Relaxed structures: Pm-3m ScAl3(100) on Pnma NiGe(001)

8 cells of ScAl3(100) on 7 of NiGe(001), with [01-2] along [120]; the film is strained by +0.8% and −5.0% in the plane and +1.5% along its normal. The learned potential PET-MAD placed the film on the substrate, for up to three pairs of terminations. DFT then relaxed up to 6 Å on each side of the interface, with the rest of the substrate held and the rest of the film rigid, and the same atoms of each slab alone.

The interface (72 Al, 56 Ge, 56 Ni and 24 Sc atoms), relaxed in r2SCAN+rVV10:
208
Lattice="-6.8514 5.3152 0 -10.2771 -10.6304 0 0 0 35.84" pbc="T T F"
Ge -9.416 -9.012 6.762
Ge -12.842 -3.696 6.762
Ge -9.416 -3.696 6.762
Ge -5.99 -3.696 6.762
Ge -9.416 1.619 6.762
Ge -5.99 1.619 6.762
Ge -2.564 1.619 6.762
Ni -14.557 -5.191 7.312
Ni -11.131 -5.191 7.312
Ni -7.705 -5.191 7.312
Ni -11.131 0.124 7.312
Ni -7.705 0.124 7.312
Ni -4.279 0.124 7.312
Ni -0.854 0.124 7.312
Ni -11.131 -7.919 7.892
Ni -7.705 -7.92 7.892
Ni -11.131 -2.604 7.892
Ni -7.705 -2.604 7.892
Ni -4.279 -2.604 7.892
Ni -7.705 2.711 7.892
Ni -4.279 2.711 7.892
Ge -12.843 -6.343 8.414
Ge -9.418 -6.343 8.414
Ge -12.843 -1.028 8.414
Ge -9.418 -1.028 8.414
Ge -5.992 -1.028 8.414
Ge -2.566 -1.028 8.414
Ge -5.992 4.287 8.414
Ge -11.13 -9.579 9.52
Ge -14.556 -4.264 9.52
Ge -11.13 -4.264 9.52
Ge -7.705 -4.264 9.52
Ge -4.279 -4.264 9.52
Ge -7.705 1.052 9.52
Ge -4.279 1.052 9.52
Ni -12.845 -7.984 10.091
Ni -9.419 -7.984 10.091
Ni -12.845 -2.668 10.091
Ni -9.419 -2.668 10.091
Ni -5.994 -2.668 10.091
Ni -9.419 2.647 10.091
Ni -5.994 2.647 10.091
Ni -16.269 -5.35 10.739
Ni -12.844 -5.35 10.739
Ni -9.418 -5.35 10.739
Ni -5.992 -5.35 10.739
Ni -9.418 -0.034 10.739
Ni -5.992 -0.034 10.739
Ni -2.567 -0.034 10.739
Ge -14.559 -6.953 11.373
Ge -11.133 -6.953 11.373
Ge -7.707 -6.953 11.373
Ge -11.133 -1.638 11.373
Ge -7.707 -1.638 11.373
Ge -4.281 -1.638 11.373
Ge -7.707 3.677 11.373
Ge -9.417 -8.964 12.331
Ge -9.363 1.602 12.331
Ge -6.03 1.65 12.34
Ge -12.85 -3.684 12.376
Ge -9.434 -3.689 12.356
Ge -5.978 -3.684 12.37
Ge -2.597 1.641 12.375
Ni -14.57 -5.266 13.008
Ni -11.144 -5.283 13.018
Ni -7.713 -5.288 13.016
Ni -11.107 0.019 13.035
Ni -4.36 0.016 13.024
Ni -0.849 0.05 12.978
Ni -7.633 -0.003 13.055
Ni -11.132 -7.905 13.615
Ni -7.728 -7.924 13.615
Ni -7.715 -2.684 13.633
Ni -4.202 -2.678 13.567
Ni -4.323 2.697 13.592
Ni -11.131 -2.676 13.672
Ni -7.736 2.666 13.656
Ge -9.384 -1.091 14.184
Ge -12.84 -1.027 14.247
Ge -2.599 -1.006 14.206
Ge -5.999 4.267 14.177
Ge -12.867 -6.361 14.26
Ge -9.443 -6.278 14.32
Ge -5.968 -1.206 14.304
Ge -11.185 -9.632 15.164
Ge -4.318 0.968 15.224
Ge -7.638 -4.379 15.302
Ge -4.249 -4.258 15.296
Ge -14.767 -4.178 15.314
Ge -7.686 1.049 15.348
Ge -11.123 -4.319 15.39
Ni -9.256 -2.767 15.837
Ni -12.879 -2.715 15.841
Ni -2.631 -2.652 15.841
Ni -5.888 2.595 15.805
Ni -9.721 -7.871 15.968
Ni -6.563 -2.465 16.255
Ni -2.58 -0.046 16.479
Ge -11.944 -7.249 16.589
Ni -5.892 -5.31 16.566
Ge -15.091 -6.251 16.831
Ni -9.376 -5.295 16.756
Ni -12.945 -5.088 16.796
Ge -11.046 -1.633 16.766
Ge -8.281 -0.904 16.848
Ge -7.761 -7.04 16.944
Ge -4.496 -1.647 16.859
Ge -7.647 3.639 16.886
Ni -10.117 -10.009 17.179
Ni -5.989 0.339 17.248
Ni -3.722 2.087 17.216
Ni -10.022 0.746 17.496
Al -9.086 -3.39 18.388
Al -12.763 -3.038 18.418
Al -9.836 -7.595 18.494
Al -12.089 -9.17 18.634
Al -11.162 -5.184 18.604
Al -5.192 -3.953 18.569
Al -2.683 -2.357 18.642
Al -7.395 -5.435 18.747
Al -6.556 -1.67 18.716
Al -5.668 2.334 18.663
Al -13.475 -6.733 18.834
Al -15.131 -4.508 18.802
Al -4.058 0.076 18.763
Al -7.992 0.712 18.815
Al -10.344 -0.994 19.027
Al -7.136 4.608 19.085
Sc -7.795 -7.709 20.738
Al -9.306 -5.354 20.797
Al -13.138 -4.746 20.814
Sc -6.973 -3.659 20.838
Sc -10.853 -3.048 20.788
Al -4.621 -2.02 20.764
Al -12.345 -0.672 20.846
Sc -6.08 0.319 20.849
Al -3.689 1.932 20.842
Al -10.138 -9.378 20.896
Sc -11.596 -7.056 20.88
Al -8.441 -1.331 20.867
Sc -9.968 1.003 20.87
Al -7.584 2.619 20.908
Sc -15.469 -6.407 20.984
Sc -2.276 -0.417 20.965
Al -12.075 -9.016 22.942
Al -9.693 -7.343 22.912
Al -7.385 -5.688 22.903
Al -11.219 -5.027 22.91
Al -15.055 -4.352 22.921
Al -5.04 -4.032 22.917
Al -8.893 -3.365 22.895
Al -12.735 -2.694 22.89
Al -2.683 -2.382 22.95
Al -6.514 -1.696 22.919
Al -10.384 -1.036 22.919
Al -4.176 -0.048 22.948
Al -8.02 0.619 22.934
Al -5.658 2.264 22.95
Al -13.547 -6.685 22.953
Al -7.156 4.601 22.968
Al -10.155 -9.344 24.999
Sc -7.8 -7.684 25
Sc -11.654 -7.02 25
Sc -15.508 -6.355 25
Al -9.298 -5.358 24.999
Al -13.152 -4.694 24.999
Sc -6.944 -3.698 25
Sc -10.798 -3.033 25
Al -4.588 -2.036 24.999
Al -8.442 -1.372 24.999
Al -12.296 -0.707 24.999
Sc -2.233 -0.376 25
Sc -6.087 0.289 25
Sc -9.941 0.953 25
Al -3.731 1.95 24.999
Al -7.585 2.615 24.999
Al -12.084 -9.01 27.093
Al -9.726 -7.347 27.09
Al -13.58 -6.683 27.09
Al -7.374 -5.688 27.093
Al -11.228 -5.024 27.093
Al -15.082 -4.359 27.093
Al -5.016 -4.025 27.09
Al -8.87 -3.361 27.09
Al -12.724 -2.696 27.09
Al -2.664 -2.366 27.093
Al -6.518 -1.702 27.093
Al -10.371 -1.037 27.093
Al -4.16 -0.039 27.09
Al -8.013 0.626 27.09
Al -5.661 2.285 27.093
Al -7.157 4.612 27.09
Al -10.156 -9.342 29.143
Sc -7.802 -7.683 29.135
Sc -11.656 -7.019 29.135
Sc -15.51 -6.354 29.135
Al -9.3 -5.355 29.143
Al -13.154 -4.691 29.143
Sc -6.946 -3.696 29.135
Sc -10.8 -3.032 29.135
Al -4.59 -2.034 29.143
Al -8.443 -1.369 29.143
Al -12.297 -0.705 29.143
Sc -2.235 -0.375 29.135
Sc -6.089 0.29 29.135
Sc -9.943 0.954 29.135
Al -3.733 1.953 29.143
Al -7.587 2.617 29.143

The strained slab of Pm-3m ScAl3(100) alone (72 Al and 24 Sc atoms), relaxed in r2SCAN+rVV10:
96
Lattice="-6.8514 5.3152 0 -10.2771 -10.6304 0 0 0 24" pbc="T T F"
Al -12.082 -8.998 6.806
Al -9.728 -7.335 6.796
Al -13.582 -6.671 6.796
Al -7.372 -5.675 6.806
Al -11.226 -5.011 6.806
Al -15.08 -4.347 6.806
Al -5.018 -4.013 6.796
Al -8.872 -3.349 6.796
Al -12.726 -2.684 6.796
Al -2.661 -2.354 6.807
Al -6.516 -1.69 6.805
Al -10.37 -1.025 6.806
Al -4.162 -0.027 6.797
Al -8.015 0.638 6.796
Al -5.659 2.297 6.806
Al -7.159 4.624 6.796
Al -10.156 -9.329 8.884
Al -9.299 -5.343 8.883
Al -13.153 -4.678 8.884
Al -4.589 -2.021 8.884
Al -8.443 -1.357 8.883
Al -12.296 -0.692 8.884
Al -3.732 1.965 8.884
Al -7.585 2.63 8.884
Sc -7.801 -7.668 8.953
Sc -11.655 -7.003 8.953
Sc -15.508 -6.339 8.953
Sc -6.944 -3.682 8.953
Sc -10.798 -3.018 8.953
Sc -2.235 -0.361 8.952
Sc -6.088 0.304 8.953
Sc -9.941 0.969 8.952
Al -12.083 -8.998 10.997
Al -9.726 -7.335 11
Al -13.58 -6.671 11
Al -7.373 -5.675 10.998
Al -11.227 -5.011 10.998
Al -15.081 -4.347 10.998
Al -5.016 -4.013 10.999
Al -8.87 -3.349 11
Al -12.724 -2.684 10.999
Al -2.663 -2.354 10.998
Al -6.517 -1.689 10.997
Al -10.371 -1.024 10.997
Al -4.159 -0.027 10.999
Al -8.013 0.638 10.999
Al -5.66 2.297 10.997
Al -7.157 4.624 10.999
Al -10.154 -9.328 13.06
Sc -7.8 -7.668 13.061
Sc -11.653 -7.003 13.061
Sc -15.507 -6.339 13.061
Al -9.297 -5.342 13.06
Al -13.152 -4.677 13.06
Sc -6.943 -3.682 13.061
Sc -10.797 -3.017 13.061
Al -4.587 -2.02 13.06
Al -8.441 -1.355 13.06
Al -12.295 -0.691 13.06
Sc -2.233 -0.359 13.061
Sc -6.087 0.305 13.061
Sc -9.941 0.969 13.061
Al -3.731 1.967 13.06
Al -7.585 2.631 13.06
Al -12.084 -8.994 15.154
Al -9.726 -7.331 15.151
Al -13.58 -6.666 15.151
Al -7.373 -5.672 15.154
Al -11.227 -5.007 15.154
Al -15.081 -4.343 15.154
Al -5.015 -4.009 15.151
Al -8.869 -3.344 15.151
Al -12.723 -2.68 15.151
Al -2.663 -2.35 15.154
Al -6.517 -1.685 15.154
Al -10.371 -1.021 15.154
Al -4.159 -0.022 15.151
Al -8.013 0.642 15.151
Al -5.66 2.301 15.154
Al -7.156 4.628 15.151
Al -10.156 -9.326 17.204
Sc -7.801 -7.667 17.196
Sc -11.655 -7.002 17.196
Sc -15.509 -6.338 17.196
Al -9.299 -5.339 17.204
Al -13.153 -4.675 17.204
Sc -6.945 -3.68 17.196
Sc -10.799 -3.016 17.196
Al -4.589 -2.017 17.204
Al -8.443 -1.353 17.204
Al -12.297 -0.688 17.204
Sc -2.235 -0.358 17.196
Sc -6.089 0.306 17.196
Sc -9.943 0.971 17.196
Al -3.732 1.969 17.204
Al -7.586 2.634 17.204

The strained slab of Pm-3m ScAl3(100) alone (72 Al and 24 Sc atoms), relaxed in r2SCAN+rVV10:
96
Lattice="-6.8514 5.3152 0 -10.2771 -10.6304 0 0 0 24" pbc="T T F"
Sc -11.375 -9.334 6.735
Sc -6.664 -6.011 6.735
Sc -10.518 -5.347 6.735
Sc -14.372 -4.683 6.735
Sc -5.808 -2.025 6.735
Sc -9.662 -1.361 6.735
Sc -4.951 1.961 6.735
Sc -8.805 2.626 6.735
Al -9.019 -7.673 6.875
Al -12.873 -7.008 6.875
Al -4.309 -4.351 6.875
Al -8.163 -3.686 6.875
Al -12.017 -3.022 6.875
Al -3.453 -0.364 6.875
Al -7.306 0.3 6.875
Al -6.45 4.287 6.875
Al -9.448 -9.666 8.825
Al -10.946 -7.341 8.829
Al -14.8 -6.676 8.829
Al -8.591 -5.68 8.825
Al -12.445 -5.015 8.825
Al -6.236 -4.019 8.829
Al -10.09 -3.354 8.829
Al -13.944 -2.69 8.829
Al -3.881 -2.357 8.825
Al -7.735 -1.693 8.825
Al -11.589 -1.029 8.825
Al -1.526 -0.697 8.829
Al -5.38 -0.032 8.829
Al -9.233 0.632 8.829
Al -3.024 1.629 8.825
Al -6.878 2.293 8.825
Sc -11.375 -9.334 10.925
Al -9.02 -7.673 10.933
Al -12.873 -7.009 10.933
Sc -6.664 -6.012 10.925
Sc -10.518 -5.348 10.925
Sc -14.372 -4.683 10.925
Al -4.309 -4.351 10.933
Al -8.163 -3.686 10.933
Al -12.017 -3.022 10.933
Sc -5.808 -2.026 10.925
Sc -9.662 -1.361 10.925
Al -3.453 -0.364 10.933
Al -7.307 0.3 10.933
Sc -4.951 1.961 10.925
Sc -8.805 2.625 10.925
Al -6.45 4.286 10.933
Al -9.446 -9.665 12.998
Al -10.948 -7.342 13.001
Al -14.802 -6.677 13.001
Al -8.589 -5.679 12.998
Al -12.443 -5.014 12.998
Al -6.238 -4.02 13.001
Al -10.091 -3.355 13.001
Al -13.945 -2.691 13.001
Al -3.879 -2.357 12.998
Al -7.733 -1.692 12.998
Al -11.587 -1.028 12.998
Al -1.527 -0.698 13.001
Al -5.381 -0.033 13.001
Al -9.235 0.631 13.001
Al -3.023 1.63 12.998
Al -6.877 2.294 12.998
Sc -11.377 -9.335 15.048
Sc -6.666 -6.013 15.048
Sc -10.52 -5.349 15.048
Sc -14.374 -4.684 15.048
Sc -5.81 -2.027 15.048
Sc -9.664 -1.363 15.048
Sc -4.953 1.96 15.048
Sc -8.807 2.624 15.048
Al -9.02 -7.674 15.111
Al -12.874 -7.009 15.111
Al -4.309 -4.352 15.111
Al -8.163 -3.687 15.111
Al -12.017 -3.023 15.111
Al -3.453 -0.365 15.111
Al -7.307 0.299 15.111
Al -6.45 4.286 15.111
Al -9.45 -9.667 17.201
Al -10.948 -7.343 17.191
Al -14.802 -6.678 17.191
Al -8.594 -5.681 17.201
Al -12.448 -5.016 17.201
Al -6.238 -4.021 17.191
Al -10.092 -3.356 17.191
Al -13.946 -2.692 17.191
Al -3.884 -2.359 17.201
Al -7.737 -1.694 17.201
Al -11.591 -1.03 17.201
Al -1.528 -0.699 17.191
Al -5.382 -0.034 17.191
Al -9.236 0.63 17.191
Al -3.027 1.628 17.201
Al -6.881 2.292 17.201
